Relaxed point defects in MgTi3N4 (Pm-3m)

Each is one defect in a periodic cell, named by the atoms that it adds and removes. Nearby atoms may have rearranged, and its site needn't be the most stable one. Unless it was free, the lattice is the bulk crystal's, which may come from another functional.

One N vacancy (Mg9N35Ti27), relaxed in r2SCAN:
71
Lattice="0 -4.2331 -8.4663 -8.4663 0 4.2331 -4.2331 8.4663 0" pbc="T T T"
N -2.113 -2.106 -6.358
N -6.342 2.108 -6.358
N -4.237 -4.231 -6.347
Ti -4.196 -2.124 -6.34
Ti -6.365 0.015 -6.342
N -4.234 0 -6.348
Ti -2.107 0.037 -6.342
Ti -4.248 2.125 -6.334
Ti -6.35 4.213 -6.335
N -4.218 4.245 -6.343
Ti -6.36 -2.125 -4.334
Ti -10.575 2.126 -4.27
Ti -6.364 2.117 -4.253
N -8.454 -2.123 -4.218
N -4.246 -2.116 -4.218
Ti -2.117 -2.117 -4.233
Mg -8.466 -0.009 -4.227
N -6.356 -0.015 -4.221
Mg -4.243 -0.006 -4.233
N -2.114 -0.003 -4.236
N -8.469 2.119 -4.23
N -4.233 2.117 -4.233
Mg -12.694 4.233 -4.224
N -10.583 4.248 -4.22
Mg -8.475 4.242 -4.224
N -6.352 4.237 -4.231
Mg -4.224 4.239 -4.233
Ti -8.567 -2.127 -2.108
N -8.451 -0.013 -2.117
N -4.248 -0.012 -2.123
Ti -2.116 0.02 -2.131
Ti -6.358 0.101 -2.127
N -10.591 2.12 -2.128
Ti -8.466 2.117 -2.117
N -6.341 2.113 -2.106
Ti -4.219 2.109 -2.132
N -2.125 2.125 -2.108
Ti -10.574 4.133 -2.106
N -8.481 4.246 -2.116
Ti -6.359 4.196 -2.124
N -4.232 4.233 -2.119
N -6.354 6.339 -2.108
Ti -8.366 6.36 -2.125
Ti -4.27 6.357 -2.126
N -8.454 -2.117 -0.015
Mg -8.457 -0.009 -0.009
N -6.35 -0.015 -0.013
Mg -4.239 0 -0.009
N -2.117 0 0
Ti -10.569 2.116 0.02
N -8.464 2.114 -0.003
Ti -6.357 2.107 0.037
N -4.233 2.115 -0.001
Ti -2.109 2.101 -0.015
N -10.577 4.248 -0.012
Mg -8.466 4.243 -0.006
N -6.352 4.234 0
Mg -4.233 4.233 0
N -8.478 6.356 -0.015
Ti -6.358 6.365 0.015
N -4.233 6.352 0.001
Ti -10.572 6.358 0.101
N -8.463 -0.003 2.114
Ti -6.35 0 2.117
Ti -8.486 2.102 2.116
N -6.339 2.125 2.12
Ti -10.567 4.219 2.109
N -8.466 4.233 2.117
N -10.594 6.341 2.113
Ti -8.446 6.364 2.117
N -10.581 4.232 4.233
